Relaxed structures from a DFT study of interstitial F at the coherent twin boundary on (10-11) in Ru (P63/mmc)

They can include metastable forms and reference structures, such as a clean host or a free molecule. Learned potentials proposed many of the starting structures, and made any amorphous part.

A guest at one site (FRu252), relaxed in r2SCAN:
253
Lattice="0 -9.7272 0 9.465 4.8636 0 0 0 37.0777" pbc="T T T"
Ru 0 -4.649 0.78
Ru 2.705 -4.65 0.779
Ru 5.41 -4.649 0.78
Ru 8.113 -4.65 0.779
Ru 1.353 0.215 0.782
Ru 4.058 0.215 0.782
Ru 6.762 0.214 0.779
Ru 2.705 -7.267 1.122
Ru 1.353 -2.407 1.121
Ru 4.058 -2.407 1.121
Ru 6.761 -2.405 1.12
Ru 9.464 -2.405 1.121
Ru 5.412 2.458 1.121
Ru 8.115 2.459 1.12
Ru 1.353 -5.774 2.827
Ru 4.058 -5.774 2.827
Ru 6.765 -5.775 2.826
Ru 0 -0.913 2.823
Ru 2.705 -0.917 2.821
Ru 5.41 -0.913 2.823
Ru 8.111 -0.912 2.826
Ru 1.351 -8.394 3.172
Ru -0.001 -3.536 3.173
Ru 2.705 -3.539 3.171
Ru 5.411 -3.536 3.173
Ru 8.11 -3.531 3.167
Ru 4.059 1.334 3.172
Ru 6.766 1.333 3.167
Ru 2.705 -6.902 4.881
Ru 5.424 -6.895 4.877
Ru 1.351 -2.052 4.881
Ru 4.06 -2.052 4.881
Ru 6.761 -2.051 4.893
Ru 9.451 -2.031 4.877
Ru 8.115 2.813 4.893
Ru 1.35 -4.663 5.216
Ru 4.06 -4.663 5.216
Ru 6.766 -4.661 5.215
Ru 9.457 -4.662 5.198
Ru 2.705 0.197 5.193
Ru 5.418 0.202 5.198
Ru 8.109 0.203 5.215
Ru 1.324 -8.021 6.884
Ru 2.705 -3.185 6.924
Ru 5.416 -3.192 6.926
Ru 8.117 -3.174 6.919
Ru 4.087 1.706 6.884
Ru 6.759 1.689 6.919
Ru 9.46 1.672 6.926
Ru 1.311 -0.927 7.232
Ru 4.1 -0.927 7.232
Ru 5.412 -5.767 7.311
Ru 2.705 -5.749 7.324
Ru 6.767 -0.9 7.309
Ru 9.464 -0.903 7.311
Ru 8.108 3.963 7.309
Ru 2.705 0.56 8.693
Ru 0.011 -9.173 9.168
Ru 1.343 -6.936 9.204
Ru 4.068 -6.936 9.204
Ru 1.36 -4.299 9.209
Ru 4.05 -4.299 9.209
Ru 6.758 -4.317 9.218
Ru 0.005 -2.072 9.209
Ru 5.405 -2.072 9.209
Ru 8.115 -2.074 9.21
Ru 2.705 -2.017 9.214
Ru 8.117 0.547 9.218
Ru 5.4 0.554 9.168
Ru 6.76 2.79 9.21
F 2.705 0.658 10.666
Ru 2.705 -5.755 11.096
Ru 5.423 -5.724 11.107
Ru 6.751 -0.882 11.101
Ru 9.452 -0.86 11.107
Ru 8.124 3.982 11.101
Ru 1.269 -1.007 11.185
Ru 4.142 -1.007 11.185
Ru 2.705 -3.181 11.488
Ru 5.419 -3.171 11.502
Ru 8.109 -3.158 11.517
Ru 6.766 1.705 11.517
Ru 9.457 1.693 11.502
Ru 1.211 -7.948 11.584
Ru 4.2 1.779 11.584
Ru 1.352 -4.652 13.21
Ru 4.058 -4.652 13.21
Ru 9.443 -4.664 13.242
Ru 6.759 -4.65 13.215
Ru 5.432 0.199 13.242
Ru 8.116 0.214 13.215
Ru 2.705 0.21 13.28
Ru 5.424 -6.896 13.537
Ru 6.764 -2.037 13.541
Ru 9.452 -2.033 13.537
Ru 8.111 2.826 13.541
Ru 2.705 -6.887 13.555
Ru 1.346 -2.041 13.556
Ru 4.064 -2.041 13.556
Ru 1.353 -8.393 15.261
Ru 2.705 -3.527 15.256
Ru 5.413 -3.528 15.259
Ru 8.114 -3.52 15.268
Ru 4.058 1.334 15.261
Ru 6.762 1.344 15.268
Ru 9.462 1.336 15.259
Ru 1.348 -5.769 15.605
Ru 4.063 -5.769 15.605
Ru 6.771 -5.762 15.62
Ru 2.705 -0.909 15.613
Ru 5.412 -0.905 15.611
Ru 8.104 -0.899 15.62
Ru 9.464 3.958 15.611
Ru 2.705 -7.257 17.311
Ru 1.354 -2.4 17.314
Ru 4.056 -2.4 17.314
Ru 6.76 -2.398 17.314
Ru 9.462 -2.394 17.314
Ru 5.413 2.469 17.314
Ru 8.115 2.465 17.314
Ru 0.001 -4.642 17.653
Ru 2.705 -4.644 17.651
Ru 5.409 -4.642 17.653
Ru 8.113 -4.643 17.656
Ru 1.352 0.225 17.654
Ru 4.058 0.225 17.654
Ru 6.762 0.221 17.656
Ru 1.353 -6.132 19.362
Ru 4.057 -6.132 19.362
Ru 6.762 -6.133 19.365
Ru 0.002 -1.269 19.364
Ru 2.705 -1.269 19.361
Ru 5.408 -1.269 19.364
Ru 8.114 -1.269 19.365
Ru 0.001 -8.376 19.704
Ru 1.354 -3.514 19.704
Ru 4.056 -3.514 19.704
Ru 6.762 -3.514 19.704
Ru 2.705 1.349 19.701
Ru 8.113 1.35 19.704
Ru 5.409 1.351 19.704
Ru 0 -5.009 21.406
Ru 2.705 -5.01 21.407
Ru 5.41 -5.009 21.406
Ru 8.114 -5.01 21.406
Ru 1.353 -0.146 21.406
Ru 4.057 -0.146 21.406
Ru 6.761 -0.146 21.406
Ru 1.353 -7.251 21.753
Ru 4.057 -7.251 21.753
Ru 0.001 -2.388 21.752
Ru 2.705 -2.388 21.751
Ru 5.409 -2.388 21.752
Ru 8.114 -2.388 21.753
Ru 6.762 2.475 21.753
Ru 0.001 -8.737 23.469
Ru 1.354 -3.874 23.469
Ru 4.057 -3.874 23.469
Ru 6.762 -3.874 23.469
Ru 2.705 0.99 23.469
Ru 5.409 0.99 23.469
Ru 8.114 0.989 23.469
Ru 0.001 -6.12 23.789
Ru 2.705 -6.121 23.789
Ru 5.41 -6.12 23.789
Ru 1.353 -1.257 23.79
Ru 4.057 -1.257 23.79
Ru 6.761 -1.257 23.79
Ru 8.114 3.607 23.79
Ru 1.353 -7.611 25.484
Ru 4.057 -7.611 25.484
Ru 0.001 -2.747 25.485
Ru 2.705 -2.747 25.485
Ru 5.409 -2.747 25.485
Ru 8.114 -2.747 25.484
Ru 6.762 2.116 25.484
Ru 1.353 -5.033 25.874
Ru 4.058 -5.033 25.874
Ru 6.761 -5.034 25.873
Ru 0.001 -0.17 25.874
Ru 2.705 -0.17 25.873
Ru 5.41 -0.17 25.874
Ru 8.114 -0.17 25.873
Ru 1.353 -8.704 27.756
Ru 0.001 -6.464 27.756
Ru 2.705 -6.465 27.757
Ru 5.409 -6.464 27.756
Ru 0.001 -3.84 27.756
Ru 2.705 -3.841 27.756
Ru 5.409 -3.84 27.756
Ru 8.114 -3.84 27.756
Ru 1.354 -1.601 27.755
Ru 4.057 -1.601 27.755
Ru 6.761 -1.601 27.755
Ru 4.057 1.023 27.756
Ru 6.762 1.023 27.756
Ru 8.114 3.263 27.755
Ru 1.353 -5.036 29.638
Ru 4.057 -5.036 29.638
Ru 6.762 -5.036 29.638
Ru 0.001 -0.172 29.638
Ru 2.705 -0.172 29.638
Ru 5.409 -0.172 29.638
Ru 8.114 -0.172 29.638
Ru 1.353 -7.613 30.027
Ru 4.057 -7.613 30.027
Ru 0.001 -2.749 30.028
Ru 2.705 -2.75 30.028
Ru 5.409 -2.749 30.028
Ru 8.114 -2.749 30.028
Ru 6.762 2.114 30.028
Ru 0.001 -6.124 31.722
Ru 2.705 -6.123 31.723
Ru 5.409 -6.124 31.722
Ru 1.353 -1.26 31.723
Ru 4.057 -1.26 31.723
Ru 6.762 -1.26 31.723
Ru 8.114 3.603 31.723
Ru 0.001 -8.741 32.043
Ru 1.353 -3.878 32.043
Ru 4.057 -3.878 32.043
Ru 6.761 -3.878 32.043
Ru 2.705 0.985 32.043
Ru 5.41 0.986 32.043
Ru 8.114 0.986 32.043
Ru 1.353 -7.257 33.76
Ru 4.058 -7.257 33.76
Ru 0.001 -2.392 33.759
Ru 2.705 -2.392 33.76
Ru 5.409 -2.392 33.759
Ru 8.113 -2.393 33.759
Ru 6.762 2.471 33.759
Ru 0.001 -5.014 34.106
Ru 2.705 -5.015 34.106
Ru 5.41 -5.014 34.106
Ru 8.114 -5.014 34.106
Ru 1.353 -0.15 34.106
Ru 4.057 -0.15 34.106
Ru 6.761 -0.15 34.106
Ru 0.002 -8.383 35.808
Ru 1.353 -3.52 35.809
Ru 4.058 -3.52 35.809
Ru 6.761 -3.52 35.808
Ru 2.705 1.344 35.809
Ru 5.409 1.344 35.808
Ru 8.114 1.343 35.808
Ru 1.353 -6.139 36.149
Ru 4.057 -6.139 36.149
Ru 6.762 -6.14 36.148
Ru 0.001 -1.275 36.15
Ru 5.409 -1.275 36.15
Ru 8.113 -1.276 36.148
Ru 2.705 -1.276 36.15

A guest at one site (FRu252), relaxed in r2SCAN:
253
Lattice="0 -9.7272 0 9.465 4.8636 0 0 0 37.0777" pbc="T T T"
Ru 0.001 -4.639 0.782
Ru 2.705 -4.639 0.782
Ru 5.411 -4.64 0.781
Ru 8.115 -4.639 0.784
Ru 1.353 0.223 0.785
Ru 4.056 0.224 0.784
Ru 6.76 0.224 0.781
Ru 0.001 -7.258 1.125
Ru 2.705 -7.258 1.125
Ru 1.353 -2.396 1.124
Ru 4.056 -2.396 1.123
Ru 6.762 -2.396 1.122
Ru 5.409 2.468 1.122
Ru 8.115 2.468 1.123
Ru 1.353 -5.764 2.834
Ru 4.056 -5.764 2.828
Ru 6.762 -5.765 2.827
Ru 0.003 -0.902 2.826
Ru 2.703 -0.902 2.826
Ru 5.409 -0.902 2.827
Ru 8.114 -0.9 2.828
Ru 1.353 -8.383 3.178
Ru 0.003 -3.525 3.175
Ru 2.703 -3.525 3.175
Ru 5.405 -3.522 3.17
Ru 8.112 -3.518 3.175
Ru 4.059 1.346 3.175
Ru 6.766 1.341 3.17
Ru 2.71 -6.893 4.891
Ru 5.424 -6.888 4.877
Ru 1.353 -2.037 4.9
Ru 4.056 -2.039 4.885
Ru 6.747 -2.024 4.877
Ru 9.46 -2.029 4.891
Ru 8.114 2.824 4.885
Ru 0.001 -9.517 5.209
Ru 1.353 -4.652 5.22
Ru 4.062 -4.653 5.213
Ru 6.767 -4.646 5.206
Ru 2.705 0.211 5.209
Ru 5.404 0.217 5.206
Ru 8.109 0.211 5.213
Ru 1.353 -8.021 6.904
Ru 2.709 -3.169 6.924
Ru 5.413 -3.169 6.918
Ru 8.105 -3.158 6.918
Ru 4.066 1.706 6.918
Ru 6.758 1.695 6.918
Ru 9.462 1.695 6.924
Ru 5.404 -5.753 7.289
Ru 2.707 -5.741 7.32
Ru 1.353 -0.888 7.284
Ru 4.087 -0.906 7.267
Ru 6.767 -0.89 7.289
Ru 9.463 -0.878 7.32
Ru 8.084 3.958 7.267
Ru 9.275 -4.285 8.937
Ru 2.896 0.579 8.937
Ru 1.353 -6.905 9.202
Ru 4.082 -6.891 9.203
Ru 1.353 -4.299 9.199
Ru 4.034 -4.284 9.216
Ru 6.743 -4.299 9.19
Ru 5.404 -2.065 9.209
Ru 0.003 -2.048 9.222
Ru 2.703 -2.048 9.222
Ru 8.089 -2.027 9.203
Ru 5.428 0.565 9.19
Ru 8.137 0.58 9.216
Ru 6.767 2.798 9.209
F 1.353 0.441 10.29
Ru 2.734 -5.732 11.095
Ru 5.415 -5.731 11.103
Ru 4.046 -0.9 11.106
Ru 6.756 -0.868 11.103
Ru 9.437 -0.869 11.095
Ru 8.125 3.963 11.106
Ru 1.353 -1.229 11.338
Ru 2.768 -3.238 11.495
Ru 5.424 -3.16 11.497
Ru 8.134 -3.169 11.494
Ru 9.403 1.626 11.495
Ru 4.037 1.694 11.494
Ru 6.747 1.704 11.497
Ru 1.353 -7.807 11.665
Ru 0.006 -9.534 13.224
Ru 1.353 -4.656 13.219
Ru 4.08 -4.654 13.222
Ru 6.771 -4.661 13.203
Ru 2.7 0.193 13.224
Ru 5.4 0.203 13.203
Ru 8.091 0.209 13.222
Ru 5.406 -6.908 13.524
Ru 4.062 -2.047 13.534
Ru 6.765 -2.044 13.524
Ru 8.109 2.816 13.534
Ru 2.737 -6.891 13.551
Ru 1.353 -2.073 13.638
Ru 9.434 -2.028 13.551
Ru 1.353 -8.403 15.256
Ru 2.721 -3.543 15.268
Ru 5.415 -3.534 15.253
Ru 8.112 -3.532 15.258
Ru 4.058 1.332 15.258
Ru 6.756 1.33 15.253
Ru 9.45 1.321 15.268
Ru 1.353 -5.771 15.614
Ru 4.066 -5.777 15.619
Ru 6.761 -5.776 15.594
Ru 2.711 -0.913 15.606
Ru 5.41 -0.913 15.594
Ru 8.105 -0.914 15.619
Ru 9.46 3.95 15.606
Ru 2.708 -7.268 17.311
Ru 1.353 -2.408 17.311
Ru 4.06 -2.404 17.31
Ru 6.759 -2.404 17.311
Ru 9.463 -2.405 17.311
Ru 5.412 2.459 17.311
Ru 8.111 2.46 17.31
Ru 1.353 0.219 17.647
Ru 0 -4.652 17.655
Ru 2.706 -4.652 17.655
Ru 5.413 -4.649 17.651
Ru 8.109 -4.645 17.653
Ru 4.061 0.218 17.653
Ru 6.758 0.214 17.651
Ru 1.353 -6.141 19.362
Ru 4.058 -6.139 19.362
Ru 6.762 -6.139 19.362
Ru 0.001 -1.274 19.358
Ru 2.705 -1.274 19.358
Ru 5.409 -1.275 19.362
Ru 8.113 -1.276 19.362
Ru 0.001 -8.384 19.7
Ru 1.353 -3.52 19.702
Ru 4.058 -3.519 19.702
Ru 6.761 -3.52 19.7
Ru 2.705 1.343 19.7
Ru 5.41 1.343 19.7
Ru 8.113 1.344 19.702
Ru 0.001 -5.013 21.405
Ru 2.705 -5.013 21.405
Ru 5.409 -5.013 21.405
Ru 8.113 -5.014 21.405
Ru 4.058 -0.151 21.405
Ru 1.353 -0.15 21.403
Ru 6.761 -0.15 21.405
Ru 0.001 -2.392 21.75
Ru 2.705 -2.392 21.75
Ru 1.353 -7.255 21.752
Ru 4.057 -7.255 21.752
Ru 5.41 -2.392 21.751
Ru 8.114 -2.392 21.752
Ru 6.761 2.471 21.751
Ru 0.002 -8.741 23.468
Ru 1.353 -3.877 23.468
Ru 4.058 -3.877 23.468
Ru 6.762 -3.877 23.468
Ru 2.704 0.986 23.468
Ru 5.409 0.986 23.468
Ru 8.113 0.987 23.468
Ru 0.001 -6.123 23.788
Ru 2.705 -6.123 23.788
Ru 5.409 -6.123 23.788
Ru 1.353 -1.259 23.788
Ru 4.057 -1.259 23.789
Ru 6.761 -1.26 23.788
Ru 8.114 3.604 23.789
Ru 1.353 -7.612 25.483
Ru 4.057 -7.612 25.484
Ru 0.001 -2.749 25.483
Ru 2.705 -2.749 25.483
Ru 5.409 -2.749 25.484
Ru 8.114 -2.748 25.484
Ru 6.762 2.115 25.484
Ru 1.353 -5.034 25.874
Ru 4.057 -5.034 25.874
Ru 6.761 -5.035 25.873
Ru 0 -0.172 25.873
Ru 2.706 -0.172 25.873
Ru 5.41 -0.171 25.873
Ru 8.114 -0.171 25.874
Ru 1.353 -8.703 27.756
Ru 0.001 -6.463 27.757
Ru 2.705 -6.463 27.757
Ru 5.409 -6.463 27.757
Ru 0.001 -3.839 27.756
Ru 2.705 -3.839 27.756
Ru 5.409 -3.839 27.756
Ru 8.114 -3.84 27.756
Ru 1.353 -1.6 27.755
Ru 4.057 -1.599 27.756
Ru 6.762 -1.6 27.757
Ru 4.057 1.024 27.756
Ru 6.761 1.024 27.756
Ru 8.114 3.264 27.756
Ru 1.353 -5.032 29.639
Ru 4.057 -5.033 29.639
Ru 6.762 -5.033 29.639
Ru 0.001 -0.169 29.639
Ru 2.705 -0.169 29.639
Ru 5.409 -0.169 29.639
Ru 8.114 -0.169 29.639
Ru 1.353 -7.61 30.028
Ru 4.057 -7.61 30.028
Ru 0.001 -2.746 30.028
Ru 2.705 -2.746 30.028
Ru 5.409 -2.746 30.028
Ru 8.114 -2.746 30.028
Ru 6.762 2.117 30.028
Ru 0.001 -6.119 31.723
Ru 2.705 -6.119 31.723
Ru 5.409 -6.119 31.723
Ru 1.353 -1.256 31.724
Ru 4.057 -1.255 31.724
Ru 6.762 -1.256 31.723
Ru 8.114 3.608 31.724
Ru 0.001 -8.737 32.044
Ru 1.353 -3.873 32.044
Ru 4.057 -3.873 32.044
Ru 6.761 -3.873 32.044
Ru 2.705 0.991 32.044
Ru 5.41 0.991 32.044
Ru 8.114 0.991 32.044
Ru 1.353 -7.25 33.762
Ru 4.057 -7.25 33.761
Ru 0.001 -2.386 33.761
Ru 2.705 -2.386 33.761
Ru 5.409 -2.386 33.76
Ru 8.113 -2.386 33.761
Ru 6.762 2.478 33.76
Ru 0.001 -5.008 34.107
Ru 2.705 -5.008 34.107
Ru 5.409 -5.008 34.107
Ru 8.114 -5.007 34.107
Ru 1.353 -0.143 34.107
Ru 4.057 -0.144 34.107
Ru 6.761 -0.144 34.107
Ru 0.001 -8.375 35.81
Ru 1.353 -3.512 35.811
Ru 4.057 -3.512 35.811
Ru 6.762 -3.512 35.81
Ru 2.705 1.352 35.81
Ru 5.409 1.352 35.81
Ru 8.114 1.351 35.811
Ru 1.353 -6.13 36.151
Ru 4.057 -6.132 36.151
Ru 6.762 -6.131 36.151
Ru 0.001 -1.267 36.151
Ru 2.705 -1.267 36.151
Ru 5.409 -1.267 36.151
Ru 8.113 -1.268 36.151

A guest at one site (FRu252), relaxed in r2SCAN:
253
Lattice="0 -9.7272 0 9.465 4.8636 0 0 0 37.0777" pbc="T T T"
Ru 0.001 -4.647 0.784
Ru 2.705 -4.647 0.784
Ru 5.41 -4.647 0.783
Ru 8.114 -4.647 0.785
Ru 1.353 0.216 0.786
Ru 4.057 0.217 0.785
Ru 6.761 0.216 0.783
Ru 0 -7.268 1.125
Ru 2.706 -7.268 1.125
Ru 1.353 -2.403 1.125
Ru 4.057 -2.403 1.125
Ru 6.762 -2.403 1.125
Ru 5.409 2.461 1.125
Ru 8.114 2.46 1.125
Ru 1.353 -5.776 2.83
Ru 4.058 -5.772 2.83
Ru 6.761 -5.774 2.829
Ru 0 -0.91 2.826
Ru 2.706 -0.91 2.826
Ru 5.41 -0.911 2.829
Ru 8.114 -0.909 2.83
Ru 1.353 -8.394 3.176
Ru 0.001 -3.533 3.174
Ru 2.705 -3.533 3.174
Ru 5.409 -3.531 3.174
Ru 8.113 -3.53 3.174
Ru 4.058 1.333 3.174
Ru 6.762 1.333 3.174
Ru 2.708 -6.907 4.888
Ru 5.412 -6.906 4.89
Ru 1.353 -2.05 4.889
Ru 4.059 -2.046 4.89
Ru 6.759 -2.042 4.89
Ru 9.463 -2.043 4.888
Ru 8.113 2.818 4.89
Ru 0.002 -9.53 5.21
Ru 1.353 -4.662 5.215
Ru 4.062 -4.663 5.212
Ru 6.767 -4.659 5.214
Ru 2.704 0.197 5.21
Ru 5.404 0.204 5.214
Ru 8.109 0.201 5.212
Ru 1.353 -8.028 6.904
Ru 2.711 -3.178 6.904
Ru 5.416 -3.176 6.91
Ru 8.118 -3.175 6.924
Ru 4.053 1.689 6.924
Ru 6.756 1.688 6.91
Ru 9.46 1.685 6.904
Ru -0.001 -5.763 7.292
Ru 2.707 -5.763 7.292
Ru 5.41 -5.751 7.303
Ru 1.353 -0.892 7.284
Ru 4.073 -0.907 7.284
Ru 6.761 -0.887 7.303
Ru 8.098 3.957 7.284
Ru 9.457 -4.311 9.067
Ru 2.715 0.553 9.067
Ru 1.353 -6.915 9.205
Ru 4.066 -6.932 9.201
Ru 1.353 -4.305 9.185
Ru 4.068 -4.311 9.199
Ru 6.77 -4.314 9.174
Ru 2.714 -2.079 9.188
Ru 5.41 -2.078 9.2
Ru 8.105 -2.068 9.201
Ru 5.401 0.55 9.174
Ru 8.103 0.553 9.199
Ru 6.761 2.786 9.2
Ru 9.457 2.785 9.188
Ru 2.784 -5.63 10.988
Ru 9.387 -0.766 10.988
Ru 5.412 -5.733 11.094
Ru 1.353 -1.078 11.111
Ru 4.054 -0.886 11.093
Ru 6.759 -0.869 11.094
Ru 8.117 3.978 11.093
Ru 1.353 -8.457 11.154
Ru 2.746 -3.17 11.489
Ru 8.119 -3.166 11.497
Ru 5.427 -3.148 11.494
Ru 4.052 1.697 11.497
Ru 6.744 1.716 11.494
Ru 9.425 1.694 11.489
F 1.353 -6.85 12.34
Ru 6.767 -4.658 13.197
Ru 9.454 -4.653 13.204
Ru 1.353 -4.56 13.242
Ru 4.073 -4.628 13.202
Ru 2.717 0.211 13.204
Ru 5.404 0.205 13.197
Ru 8.098 0.236 13.202
Ru 5.417 -6.899 13.526
Ru 1.353 -2.02 13.531
Ru 4.044 -2.019 13.522
Ru 6.754 -2.036 13.526
Ru 8.127 2.845 13.522
Ru 2.9 -6.904 13.671
Ru 9.271 -2.04 13.671
Ru 0.003 -3.514 15.249
Ru 2.703 -3.514 15.249
Ru 1.353 -8.385 15.257
Ru 5.401 -3.525 15.26
Ru 8.089 -3.548 15.285
Ru 4.082 1.315 15.285
Ru 6.771 1.338 15.26
Ru 1.353 -5.762 15.615
Ru 4.069 -5.769 15.601
Ru 6.762 -5.768 15.599
Ru 2.707 -0.897 15.6
Ru 5.409 -0.904 15.599
Ru 8.102 -0.906 15.601
Ru 9.464 3.967 15.6
Ru 0.001 -7.259 17.313
Ru 2.705 -7.259 17.313
Ru 1.353 -2.397 17.307
Ru 4.061 -2.396 17.312
Ru 6.757 -2.391 17.317
Ru 5.414 2.472 17.317
Ru 8.11 2.467 17.312
Ru 2.712 -4.638 17.649
Ru 1.353 0.228 17.643
Ru 9.459 0.225 17.649
Ru 5.419 -4.633 17.664
Ru 8.112 -4.64 17.66
Ru 4.059 0.224 17.66
Ru 6.752 0.23 17.664
Ru 1.353 -6.127 19.357
Ru 4.059 -6.127 19.361
Ru 6.765 -6.131 19.365
Ru 0.004 -1.27 19.362
Ru 2.702 -1.27 19.362
Ru 5.406 -1.267 19.365
Ru 8.112 -1.263 19.361
Ru 0.003 -8.375 19.704
Ru 1.353 -3.512 19.699
Ru 4.057 -3.512 19.703
Ru 6.763 -3.512 19.705
Ru 2.703 1.352 19.704
Ru 5.409 1.352 19.705
Ru 8.114 1.351 19.703
Ru 0.001 -5.005 21.405
Ru 2.705 -5.005 21.405
Ru 5.409 -5.007 21.408
Ru 8.115 -5.008 21.408
Ru 1.353 -0.144 21.407
Ru 4.056 -0.144 21.408
Ru 6.762 -0.143 21.408
Ru 1.353 -7.249 21.751
Ru 4.057 -7.249 21.751
Ru 0.001 -2.385 21.752
Ru 2.705 -2.385 21.752
Ru 5.41 -2.385 21.755
Ru 8.114 -2.386 21.751
Ru 6.761 2.479 21.755
Ru 0.001 -8.735 23.469
Ru 1.353 -3.871 23.47
Ru 4.057 -3.872 23.47
Ru 6.762 -3.872 23.469
Ru 2.705 0.992 23.469
Ru 5.409 0.992 23.469
Ru 8.114 0.992 23.47
Ru 0.002 -6.117 23.79
Ru 2.704 -6.117 23.79
Ru 5.409 -6.118 23.79
Ru 1.353 -1.254 23.789
Ru 4.057 -1.254 23.79
Ru 6.762 -1.255 23.79
Ru 8.114 3.61 23.79
Ru 1.353 -7.608 25.486
Ru 4.057 -7.608 25.486
Ru 0.001 -2.745 25.485
Ru 2.705 -2.745 25.485
Ru 5.409 -2.745 25.485
Ru 8.114 -2.744 25.486
Ru 6.762 2.119 25.485
Ru 1.353 -5.031 25.874
Ru 4.057 -5.031 25.875
Ru 6.762 -5.031 25.875
Ru 0.001 -0.167 25.875
Ru 2.705 -0.167 25.875
Ru 5.41 -0.168 25.875
Ru 8.114 -0.168 25.875
Ru 1.353 -8.702 27.758
Ru 0.001 -6.462 27.757
Ru 2.705 -6.462 27.757
Ru 5.41 -6.462 27.757
Ru 0.001 -3.837 27.758
Ru 2.705 -3.837 27.758
Ru 5.409 -3.838 27.757
Ru 8.114 -3.838 27.757
Ru 1.353 -1.598 27.758
Ru 4.057 -1.598 27.757
Ru 6.762 -1.598 27.757
Ru 4.058 1.026 27.757
Ru 6.762 1.026 27.757
Ru 8.114 3.266 27.757
Ru 1.353 -5.034 29.64
Ru 4.057 -5.033 29.64
Ru 6.762 -5.033 29.64
Ru 0.001 -0.169 29.64
Ru 2.705 -0.169 29.64
Ru 5.409 -0.17 29.64
Ru 8.114 -0.169 29.64
Ru 1.353 -7.61 30.029
Ru 4.057 -7.61 30.03
Ru 0.001 -2.747 30.03
Ru 2.705 -2.747 30.03
Ru 5.41 -2.747 30.03
Ru 8.114 -2.747 30.03
Ru 6.761 2.117 30.03
Ru 0.001 -6.121 31.725
Ru 2.705 -6.121 31.725
Ru 5.409 -6.121 31.725
Ru 1.353 -1.258 31.725
Ru 4.057 -1.258 31.725
Ru 6.762 -1.258 31.725
Ru 8.114 3.606 31.725
Ru 0.001 -8.739 32.045
Ru 1.353 -3.875 32.045
Ru 4.057 -3.875 32.045
Ru 6.762 -3.875 32.045
Ru 2.705 0.988 32.045
Ru 5.409 0.988 32.045
Ru 8.114 0.988 32.045
Ru 1.353 -7.254 33.763
Ru 4.057 -7.254 33.762
Ru 0.001 -2.39 33.762
Ru 2.705 -2.39 33.762
Ru 5.409 -2.39 33.762
Ru 8.114 -2.39 33.762
Ru 6.762 2.473 33.762
Ru 0.001 -5.012 34.109
Ru 2.705 -5.012 34.109
Ru 5.41 -5.012 34.108
Ru 8.114 -5.012 34.109
Ru 1.353 -0.148 34.108
Ru 4.057 -0.148 34.109
Ru 6.761 -0.148 34.108
Ru 0.001 -8.381 35.811
Ru 1.353 -3.518 35.812
Ru 4.058 -3.518 35.812
Ru 6.761 -3.517 35.811
Ru 2.705 1.346 35.811
Ru 5.41 1.346 35.811
Ru 8.113 1.346 35.812
Ru 1.353 -6.137 36.152
Ru 4.057 -6.137 36.152
Ru 6.762 -6.137 36.152
Ru 0.001 -1.274 36.152
Ru 2.705 -1.274 36.152
Ru 5.409 -1.273 36.152
Ru 8.114 -1.273 36.152
